Relaxed structures from a DFT study of W(CH3)4 adsorbed on W(110)

They can include metastable forms and reference structures, such as a clean host or a free molecule. Learned potentials proposed many of the starting structures, and made any amorphous part.

A slab (C4H12W65), relaxed in rev-vdW-DF2 with the first 32 atoms held:
81
Lattice="10.9878 0 0 -3.6626 10.3594 0 0 0 25" pbc="T T F"
W 0 0 6
W 2.747 0 6
W 5.494 0 6
W 8.241 0 6
W -0.916 2.59 6
W 1.831 2.59 6
W 4.578 2.59 6
W 7.325 2.59 6
W -1.831 5.18 6
W 0.916 5.18 6
W 3.663 5.18 6
W 6.41 5.18 6
W -2.747 7.769 6
W 0 7.769 6
W 2.747 7.769 6
W 5.494 7.769 6
W 0.916 1.295 8.243
W 3.663 1.295 8.243
W 6.41 1.295 8.243
W 9.156 1.295 8.243
W 0 3.885 8.243
W 2.747 3.885 8.243
W 5.494 3.885 8.243
W 8.241 3.885 8.243
W -0.916 6.475 8.243
W 1.831 6.475 8.243
W 4.578 6.475 8.243
W 7.325 6.475 8.243
W -1.831 9.064 8.243
W 0.916 9.064 8.243
W 3.663 9.064 8.243
W 6.41 9.064 8.243
W 5.508 0.013 10.492
W 8.233 0.009 10.501
W -0.906 2.583 10.488
W 1.847 2.575 10.489
W 4.592 2.589 10.491
W 7.345 2.614 10.456
W -1.828 5.179 10.494
W 0.922 5.168 10.475
W 3.662 5.184 10.482
W 6.403 5.19 10.488
W -0.018 7.756 10.461
W 2.732 7.785 10.493
W 5.473 7.788 10.5
W 8.226 7.773 10.489
W -3.652 10.35 10.501
W -0.902 10.345 10.507
W 0.925 1.294 12.649
W 9.181 1.301 12.645
W 2.752 3.9 12.635
W 5.504 3.926 12.634
W 8.241 3.884 12.633
W -0.931 6.426 12.607
W 1.821 6.418 12.628
W 4.563 6.481 12.643
W 6.444 1.345 12.688
W 0.013 3.862 12.662
W 7.309 6.482 12.66
W 0.86 8.981 12.681
W -1.842 9.072 12.71
W 6.404 9.073 12.653
W 3.691 1.318 12.787
W 3.576 9.069 12.846
H 2.939 1.998 14.548
W 5.436 0.12 14.686
H 4.086 8.306 14.656
C -0.193 8.748 14.667
H -1.314 9.006 14.766
H -0.094 7.721 15.055
C 3.733 1.464 15.216
C 3.387 9.022 15.251
H 0.131 9.39 15.542
H 7.84 1.434 15.615
C 6.749 1.557 15.626
H 6.503 2.627 15.594
H 4.162 2.336 15.736
H 2.844 8.26 15.842
H 3.049 0.944 15.91
H 4.113 9.536 15.901
H 6.385 1.169 16.623

A slab (C4H12W65), relaxed in rev-vdW-DF2 with the first 32 atoms held:
81
Lattice="10.9878 0 0 -3.6626 10.3594 0 0 0 25" pbc="T T F"
W 0 0 6
W 2.747 0 6
W 5.494 0 6
W 8.241 0 6
W -0.916 2.59 6
W 1.831 2.59 6
W 4.578 2.59 6
W 7.325 2.59 6
W -1.831 5.18 6
W 0.916 5.18 6
W 3.663 5.18 6
W 6.41 5.18 6
W -2.747 7.769 6
W 0 7.769 6
W 2.747 7.769 6
W 5.494 7.769 6
W 0.916 1.295 8.243
W 3.663 1.295 8.243
W 6.41 1.295 8.243
W 9.156 1.295 8.243
W 0 3.885 8.243
W 2.747 3.885 8.243
W 5.494 3.885 8.243
W 8.241 3.885 8.243
W -0.916 6.475 8.243
W 1.831 6.475 8.243
W 4.578 6.475 8.243
W 7.325 6.475 8.243
W -1.831 9.064 8.243
W 0.916 9.064 8.243
W 3.663 9.064 8.243
W 6.41 9.064 8.243
W 2.733 0.015 10.507
W 5.483 0.01 10.501
W -0.901 2.574 10.493
W 1.85 2.603 10.461
W 4.593 2.586 10.489
W 7.346 2.571 10.5
W -1.831 5.176 10.482
W 0.909 5.191 10.475
W 3.66 5.181 10.494
W 6.416 5.17 10.488
W 5.474 7.746 10.456
W -0.016 7.785 10.49
W 2.737 7.777 10.488
W 8.227 7.77 10.491
W 7.312 10.347 10.491
W 4.586 10.351 10.501
W 0.011 3.942 12.627
W 2.763 3.934 12.607
W 8.256 3.879 12.643
W 7.315 6.434 12.634
W -0.921 6.46 12.635
W 4.578 6.476 12.633
W 0.906 9.065 12.649
W 3.638 9.059 12.644
W 3.672 1.287 12.711
W 6.415 1.286 12.653
W 0.97 1.378 12.682
W 5.51 3.877 12.66
W 1.818 6.498 12.662
W 6.375 9.015 12.688
W 9.243 1.291 12.845
W -1.861 9.041 12.788
H -1.115 8.357 14.549
C 2.027 1.61 14.667
H 8.731 2.051 14.653
W -3.606 10.24 14.687
H 3.147 1.353 14.766
H 1.928 2.638 15.054
C -1.906 8.894 15.218
C 9.436 1.342 15.252
H 1.703 0.969 15.542
H 6.303 7.735 15.588
C 6.064 8.806 15.627
H 4.974 8.938 15.615
H -2.338 8.023 15.735
H 9.975 2.111 15.837
H 8.711 0.833 15.906
H -1.22 9.411 15.912
H 6.428 9.186 16.625

A slab (C4H12W65), relaxed in rev-vdW-DF2 with the first 32 atoms held:
81
Lattice="10.9878 0 0 -3.6626 10.3594 0 0 0 25" pbc="T T F"
W 0 0 6
W 2.747 0 6
W 5.494 0 6
W 8.241 0 6
W -0.916 2.59 6
W 1.831 2.59 6
W 4.578 2.59 6
W 7.325 2.59 6
W -1.831 5.18 6
W 0.916 5.18 6
W 3.663 5.18 6
W 6.41 5.18 6
W -2.747 7.769 6
W 0 7.769 6
W 2.747 7.769 6
W 5.494 7.769 6
W 0.916 1.295 8.243
W 3.663 1.295 8.243
W 6.41 1.295 8.243
W 9.156 1.295 8.243
W 0 3.885 8.243
W 2.747 3.885 8.243
W 5.494 3.885 8.243
W 8.241 3.885 8.243
W -0.916 6.475 8.243
W 1.831 6.475 8.243
W 4.578 6.475 8.243
W 7.325 6.475 8.243
W -1.831 9.064 8.243
W 0.916 9.064 8.243
W 3.663 9.064 8.243
W 6.41 9.064 8.243
W 2.722 0.014 10.5
W 5.482 0.003 10.488
W 10.977 0.005 10.501
W 1.812 2.598 10.493
W 4.575 2.589 10.482
W 7.331 2.577 10.491
W 10.065 2.573 10.491
W -1.813 5.171 10.507
W 0.922 5.202 10.461
W 3.675 5.178 10.475
W 6.429 5.17 10.489
W -2.734 7.763 10.501
W -0.008 7.782 10.489
W 2.749 7.767 10.494
W 5.504 7.763 10.488
W 4.562 10.332 10.456
W 3.652 1.308 12.643
W 6.374 1.272 12.634
W 2.797 3.914 12.627
W 5.482 3.875 12.635
W 1.872 6.506 12.608
W 7.329 6.466 12.649
W 6.412 9.039 12.645
W 3.664 9.064 12.633
W 9.121 1.245 12.688
W 0.06 3.965 12.682
W -0.927 6.482 12.711
W 4.604 6.47 12.662
W -1.841 9.067 12.653
W 0.903 9.077 12.66
W 0.883 1.375 12.845
W 8.229 3.85 12.787
H 7.339 4.332 14.55
H 1.771 1.148 14.655
W 9.941 2.603 14.686
C -0.074 5.037 14.668
H -0.689 6.009 14.766
H 0.927 5.286 15.056
C 8.104 3.756 15.217
C 0.866 1.573 15.252
H -0.573 4.518 15.542
H 7.94 0.754 15.592
C 9.03 0.884 15.625
H 5.852 10.258 15.616
H 7.423 3.059 15.731
H 1.409 2.338 15.839
H 0.628 0.719 15.906
H 8.365 4.571 15.916
H 9.272 1.359 16.619

A slab (C4H12W65), relaxed in rev-vdW-DF2 with the first 32 atoms held:
81
Lattice="10.9878 0 0 -3.6626 10.3594 0 0 0 25" pbc="T T F"
W 0 0 6
W 2.747 0 6
W 5.494 0 6
W 8.241 0 6
W -0.916 2.59 6
W 1.831 2.59 6
W 4.578 2.59 6
W 7.325 2.59 6
W -1.831 5.18 6
W 0.916 5.18 6
W 3.663 5.18 6
W 6.41 5.18 6
W -2.747 7.769 6
W 0 7.769 6
W 2.747 7.769 6
W 5.494 7.769 6
W 0.916 1.295 8.243
W 3.663 1.295 8.243
W 6.41 1.295 8.243
W 9.156 1.295 8.243
W 0 3.885 8.243
W 2.747 3.885 8.243
W 5.494 3.885 8.243
W 8.241 3.885 8.243
W -0.916 6.475 8.243
W 1.831 6.475 8.243
W 4.578 6.475 8.243
W 7.325 6.475 8.243
W -1.831 9.064 8.243
W 0.916 9.064 8.243
W 3.663 9.064 8.243
W 6.41 9.064 8.243
W 2.733 0.016 10.491
W 5.481 0.008 10.492
W 10.971 0.012 10.494
W -0.915 2.59 10.462
W 1.821 2.604 10.512
W 4.578 2.59 10.509
W 7.335 2.575 10.512
W -1.814 5.167 10.495
W 0.941 5.2 10.462
W 3.675 5.172 10.492
W 6.423 5.164 10.491
W -2.747 7.769 10.479
W -0.007 7.78 10.479
W 2.747 7.769 10.496
W 5.501 7.759 10.479
W 4.553 10.339 10.461
W -0.9 6.528 12.627
W 1.84 6.513 12.61
W 7.335 6.487 12.64
W 3.655 9.026 12.61
W 6.394 9.011 12.627
W -1.84 9.052 12.641
W 9.123 1.244 12.704
W 3.658 1.293 12.659
W 6.408 1.315 12.718
W 0.034 3.935 12.704
W 2.749 3.864 12.718
W 5.499 3.886 12.659
W 4.594 6.454 12.662
W 0.9 9.085 12.662
W 0.88 1.244 12.782
W 8.277 3.936 12.782
H 1.357 0.463 14.627
W -0.915 2.589 14.646
H 7.8 4.716 14.627
C 8.112 1.075 14.745
C 1.046 4.106 14.744
H 6.998 1.348 14.802
H 2.159 3.832 14.801
H 8.208 0.04 15.107
H 0.95 5.141 15.105
C 0.605 1.083 15.26
C 8.556 4.1 15.259
H 8.408 1.707 15.635
H 0.75 3.476 15.636
H 0.051 0.254 15.735
H 9.11 4.932 15.728
H 1.296 1.52 16.004
H 7.868 3.665 16.008

A slab (C4H12W65), relaxed in rev-vdW-DF2 with the first 32 atoms held:
81
Lattice="10.9878 0 0 -3.6626 10.3594 0 0 0 25" pbc="T T F"
W 0 0 6
W 2.747 0 6
W 5.494 0 6
W 8.241 0 6
W -0.916 2.59 6
W 1.831 2.59 6
W 4.578 2.59 6
W 7.325 2.59 6
W -1.831 5.18 6
W 0.916 5.18 6
W 3.663 5.18 6
W 6.41 5.18 6
W -2.747 7.769 6
W 0 7.769 6
W 2.747 7.769 6
W 5.494 7.769 6
W 0.916 1.295 8.243
W 3.663 1.295 8.243
W 6.41 1.295 8.243
W 9.156 1.295 8.243
W 0 3.885 8.243
W 2.747 3.885 8.243
W 5.494 3.885 8.243
W 8.241 3.885 8.243
W -0.916 6.475 8.243
W 1.831 6.475 8.243
W 4.578 6.475 8.243
W 7.325 6.475 8.243
W -1.831 9.064 8.243
W 0.916 9.064 8.243
W 3.663 9.064 8.243
W 6.41 9.064 8.243
W 10.052 2.562 10.445
W 5.489 0.011 10.483
W 1.822 2.593 10.492
W 4.557 2.606 10.495
W 7.315 2.595 10.488
W -1.825 5.172 10.492
W 0.917 5.182 10.507
W 3.646 5.193 10.5
W 6.406 5.181 10.486
W -2.725 7.755 10.495
W 0.018 7.758 10.5
W 2.753 7.779 10.471
W 5.506 7.768 10.483
W -3.654 10.351 10.488
W -0.914 10.357 10.486
W 4.574 10.353 10.494
W 0.915 1.26 12.643
W 3.652 1.3 12.639
W 9.154 1.292 12.633
W -0.053 3.811 12.647
W 5.485 3.893 12.643
W 8.208 3.873 12.643
W 4.622 6.5 12.634
W 7.333 6.466 12.639
W -1.82 9.06 12.643
W 0.925 9.115 12.634
W 3.684 9.094 12.621
W 6.402 1.313 12.662
W 1.878 6.54 12.742
W 6.429 9.063 12.662
W 2.701 3.919 12.83
W -0.867 6.444 12.831
H 3.546 3.442 14.598
H -1.6 7.081 14.598
W 0.819 5.044 14.692
C 2.153 6.912 15.144
C 2.678 3.905 15.227
C -0.868 6.424 15.227
H 3.255 6.91 15.18
H 1.803 7.957 15.18
H 2.366 3.025 15.808
H -1.59 5.839 15.818
H 0.123 2.519 15.851
C -0.234 3.558 15.883
H 9.656 3.558 15.858
H 3.275 4.574 15.871
H -0.434 7.214 15.864
H 1.856 6.502 16.14
H 0.075 3.985 16.872
